Relaxed structures from a DFT study of GaMe3 adsorbed on fluorinated bixbyite Y2O3(111), with 3.1 bridging F per nm²

They can include metastable forms and reference structures, such as a clean host or a free molecule. Learned potentials proposed many of the starting structures, and made any amorphous part.

A slab (C3F12GaH9O66Y48), relaxed in r2SCAN+rVV10 with the first 43 atoms held:
139
Lattice="14.9658 0 0 -7.4829 12.9608 0 0 0 30" pbc="T T F"
F 4.047 0.017 5.001
F 12.923 3.493 5
F 5.474 9.456 5.006
F 0.049 6.609 5.212
F -1.782 9.61 5.212
F 1.732 9.696 5.212
O 3.622 6.319 5.573
O -3.82 6.661 5.574
O 0.197 12.935 5.573
O 10.936 0.109 5.799
O 9.258 3.16 5.781
O 2.113 3.43 5.799
O 5.593 3.358 5.781
O 7.597 6.435 5.781
O 9.4 9.412 5.8
Y -1.974 5.538 6.064
Y 3.67 8.479 6.064
Y -1.698 11.896 6.064
Y 3.773 2.04 6.223
Y 7.346 2.067 6.154
Y 11.31 2.242 6.223
Y 9.499 5.325 6.154
Y 5.602 5.561 6.154
Y 7.366 8.671 6.223
Y 0 8.637 6.348
Y 1.764 5.469 6.401
Y -3.626 8.694 6.401
Y 1.86 11.75 6.401
Y 0.272 2.369 6.498
Y -5.563 11.536 6.499
Y 5.291 12.004 6.497
O 1.866 0.789 6.745
O 13.347 1.215 6.743
O 7.237 10.947 6.746
O 5.519 0.789 7.097
O 11.52 4.381 7.097
O -0.263 4.499 7.071
O 5.409 7.783 7.095
O 3.713 10.479 7.072
O -3.451 10.934 7.072
O -1.658 7.551 7.281
O 1.77 7.746 7.28
O -0.112 10.617 7.281
O 7.602 2.298 8.311
O 5.703 5.229 8.297
O 9.164 5.391 8.302
O 11.036 1.942 8.473
O 3.653 2.423 8.457
O 7.758 8.577 8.455
O 2.037 5.155 8.614
O -4.046 8.612 8.61
O 2.001 12.152 8.627
O 0.248 2.142 8.719
O -5.751 11.671 8.713
O 5.504 12.103 8.719
Y 2.121 0.932 9.092
Y 13.093 1.358 9.102
Y 7.235 10.652 9.089
Y 5.64 1.333 9.188
Y 10.982 4.2 9.191
Y 5.823 7.405 9.183
Y 0.011 4.327 9.288
Y -3.746 10.789 9.294
Y 3.735 10.804 9.3
Y 7.484 4.307 9.352
Y 9.157 1.218 9.511
Y 3.971 4.425 9.453
Y 1.876 7.292 9.515
Y 9.326 7.299 9.452
Y -2.119 7.69 9.502
Y 0.232 10.93 9.508
O -0.235 6.491 9.879
O 1.986 9.518 9.89
O -1.759 9.91 9.869
O 4.035 0.01 9.991
O 12.944 3.479 9.988
O 5.478 9.457 9.98
O 7.221 0.055 10.186
O 11.303 6.206 10.162
O 3.927 6.686 10.171
O 5.779 3.226 10.363
O 9.274 3.388 10.407
O 7.38 6.327 10.369
O 1.649 1.095 11.316
O 7.623 10.972 11.307
O 13.161 0.883 11.361
O 0.275 4.14 11.515
O 3.436 4.255 11.543
O 9.448 7.848 11.54
O -4.048 10.657 11.508
O 3.786 11.142 11.521
O 9.578 0.853 11.643
O 1.621 7.457 11.843
O -1.855 7.816 11.828
O 0.176 10.618 11.803
Y -0.239 6.27 12.108
Y 2.174 9.659 12.135
Y -1.97 10.019 12.109
Y -1.706 3.177 12.171
Y 5.629 9.834 12.185
Y -3.87 12.896 12.196
Y 7.487 12.947 12.237
Y 3.635 6.412 12.401
Y -3.766 6.593 12.386
Y 0.085 12.878 12.397
Y 5.434 3.32 12.514
Y 7.619 6.572 12.518
Y 9.177 9.714 12.542
Y 11.321 0.089 12.635
Y 1.962 3.086 12.552
Y 9.299 3.064 12.579
O 7.309 2.164 12.832
O -2.097 5.2 12.777
O 4.011 8.552 12.802
O -1.946 12.147 12.821
O 9.375 5.281 12.866
O 5.692 5.489 12.878
O 3.794 1.961 13.056
O 11.386 2.351 13.107
O 7.287 8.673 13.052
F -0.037 2.018 13.378
F 5.811 11.832 13.363
F -5.702 11.99 13.39
F 1.961 11.802 13.475
F 1.943 5.187 13.569
F -3.938 8.695 13.55
H 8.607 2.324 15.109
Ga 11.306 2.307 15.075
H 3.267 12.569 15.15
H 9.246 3.986 15.159
H 5.014 12.873 15.33
H -2.217 4.421 15.368
C 11.5 0.333 15.488
C 9.438 2.949 15.459
H -1.195 2.981 15.499
C 12.796 3.404 15.759
H 9.358 2.94 16.55
H 11.365 0.348 16.575
H 12.753 3.456 16.85

A slab (C3F12GaH9O66Y48), relaxed in r2SCAN+rVV10 with the first 43 atoms held:
139
Lattice="14.9658 0 0 -7.4829 12.9608 0 0 0 30" pbc="T T F"
F 4.047 0.017 5.001
F 12.923 3.493 5
F 5.474 9.456 5.006
F 0.049 6.609 5.212
F -1.782 9.61 5.212
F 1.732 9.696 5.212
O 3.622 6.319 5.573
O -3.82 6.661 5.574
O 0.197 12.935 5.573
O 10.936 0.109 5.799
O 9.258 3.16 5.781
O 2.113 3.43 5.799
O 5.593 3.358 5.781
O 7.597 6.435 5.781
O 9.4 9.412 5.8
Y -1.974 5.538 6.064
Y 3.67 8.479 6.064
Y -1.698 11.896 6.064
Y 3.773 2.04 6.223
Y 7.346 2.067 6.154
Y 11.31 2.242 6.223
Y 9.499 5.325 6.154
Y 5.602 5.561 6.154
Y 7.366 8.671 6.223
Y 0 8.637 6.348
Y 1.764 5.469 6.401
Y -3.626 8.694 6.401
Y 1.86 11.75 6.401
Y 0.272 2.369 6.498
Y -5.563 11.536 6.499
Y 5.291 12.004 6.497
O 1.866 0.789 6.745
O 13.347 1.215 6.743
O 7.237 10.947 6.746
O 5.519 0.789 7.097
O 11.52 4.381 7.097
O -0.263 4.499 7.071
O 5.409 7.783 7.095
O 3.713 10.479 7.072
O -3.451 10.934 7.072
O -1.658 7.551 7.281
O 1.77 7.746 7.28
O -0.112 10.617 7.281
O 7.59 2.323 8.307
O 5.714 5.237 8.305
O 9.172 5.417 8.316
O 11.03 1.947 8.465
O 3.652 2.43 8.456
O 7.771 8.576 8.473
O 2.043 5.154 8.61
O -4.042 8.606 8.626
O 1.994 12.15 8.618
O 0.251 2.139 8.711
O -5.749 11.671 8.711
O 5.496 12.099 8.71
Y 2.119 0.933 9.09
Y 13.097 1.36 9.084
Y 7.235 10.658 9.088
Y 5.636 1.342 9.186
Y 10.988 4.208 9.198
Y 5.84 7.408 9.19
Y 0.008 4.32 9.287
Y -3.734 10.795 9.286
Y 3.729 10.797 9.287
Y 7.49 4.325 9.371
Y 9.142 1.221 9.469
Y 3.975 4.429 9.456
Y 1.877 7.287 9.505
Y 9.341 7.3 9.512
Y -2.106 7.684 9.513
Y 0.224 10.93 9.514
O -0.225 6.482 9.881
O 1.973 9.514 9.88
O -1.756 9.902 9.889
O 4.033 0.022 9.984
O 12.942 3.474 9.973
O 5.479 9.462 9.978
O 7.202 0.049 10.172
O 11.315 6.209 10.208
O 3.935 6.689 10.165
O 5.782 3.231 10.37
O 9.279 3.403 10.412
O 7.393 6.338 10.418
O 13.197 0.859 11.309
O 1.648 1.097 11.322
O 7.617 10.989 11.313
O 0.282 4.11 11.492
O 3.432 4.261 11.548
O -4.069 10.681 11.476
O 3.763 11.127 11.498
O 9.542 0.836 11.572
O 9.482 7.814 11.641
O 1.637 7.46 11.825
O -1.819 7.803 11.848
O 0.192 10.627 11.839
Y -0.192 6.227 12.116
Y 2.172 9.642 12.118
Y -1.995 10.02 12.135
Y -1.748 3.141 12.171
Y 5.611 9.866 12.178
Y -3.871 12.905 12.187
Y -7.481 12.957 12.247
Y 3.637 6.418 12.386
Y -3.669 6.631 12.448
Y 0.085 12.877 12.398
Y 11.32 0.127 12.541
Y 1.953 3.083 12.541
Y 5.443 3.316 12.515
Y 9.184 9.743 12.534
Y 9.351 2.972 12.56
Y 7.591 6.608 12.595
O -2.055 5.179 12.774
O 4.018 8.555 12.802
O -1.954 12.148 12.813
O 7.32 2.149 12.851
O 9.398 5.242 12.946
O 5.676 5.493 12.865
O 11.383 2.28 13.025
O 7.274 8.716 13.022
O 3.797 1.967 13.053
F -0.055 2.024 13.391
F 5.749 11.895 13.391
F -5.698 11.992 13.398
F 1.855 5.219 13.528
F -3.794 8.899 13.492
F 2.03 11.964 13.542
Ga 9.445 5.281 14.921
H -2.922 5.71 15.002
H 8.416 2.842 15.138
H 6.849 5.921 15.128
H -3.769 7.28 15.146
H 10.205 2.769 15.189
H 7.808 7.412 15.195
C 11.152 6.212 15.388
C 7.814 6.342 15.435
C 9.325 3.361 15.465
H 11.219 6.165 16.478
H 7.818 6.295 16.527
H 9.286 3.354 16.557
